Computed properties of Ba2GaAgO4 (P4/mmm)

This crystal was built from Ba2ScAgO4 (P4/mmm; itself a constructed crystal) by replacing Sc by Ga.

Method
We optimised the atoms and lattice with plane-wave HSE06 in VASP, keeping the symmetry. For comparison we relaxed it with r2SCAN (VASP) and the machine-learned potential SevenNet-0.

Computing times, on virtual CPUs of a shared Intel Xeon server
Method | k-points | One run
HSE06 (VASP) | 3×3×2 | 6.4 min on 2 CPUs
r2SCAN (VASP) | 6×6×3 | 2.6 min on 1 CPU
mBJ (VASP) | 6×6×3 | 18 min on 1 CPU
LMBJ (VASP) | 6×6×3 | 15 min on 1 CPU
HSEsol (VASP) | 3×3×2 | 3.2 min on 2 CPUs
SevenNet-0 | n/a | under 1 s on 1 CPU
One run is the wall time to compute the 8-atom cell from scratch, at fixed geometry with those k-points, plus any analysis of its bands, orbitals and charges, which differs between methods. Semilocal runs correct the energies, forces and stresses of HSE06 (VASP) for a coarse k-mesh, and a single run's time leaves them out.

A machine-learned potential finds that this structure, once disturbed, distorts and gains at least 15 meV per atom. The HSE06 k-mesh is coarse, which can put its gap about 0.1 eV off.

Structure
The crystal is tetragonal (P4/mmm). Its primitive cell in JSON:
{"lattice_angstrom": [[3.9479, 0.0, 0.0], [0.0, 3.9479, 0.0], [0.0, 0.0, 8.4533]], "species": ["O", "O", "O", "O", "Ga", "Ag", "Ba", "Ba"], "fractional": [[0.0, 0.5, 0.5], [0.5, 0.0, 0.5], [0.0, 0.0, 0.2407], [0.0, 0.0, 0.7593], [0.0, 0.0, 0.5], [0.0, 0.0, 0.0], [0.5, 0.5, 0.2795], [0.5, 0.5, 0.7205]]}

Properties
Property | HSE06 | r2SCAN | SevenNet-0
Band gap (eV) | 2.69 | 1.67 | n/a
Formation energy (eV/atom) | −2.020 | −2.182 | −1.953
Volume per atom (Å³) | 16.47 | 16.45 | 17.28
Bulk modulus (GPa) | 94 | 97 | 70

In HSE06 the gap is indirect; the conduction edge is mainly Ga s and Ag d.

Stability
At 0 K, PBEsol in the program VASP finds no imaginary vibration at the zone centre, though SevenNet-0 finds it unstable, with imaginary vibration in a supercell of 32 atoms (down to 70i cm⁻¹).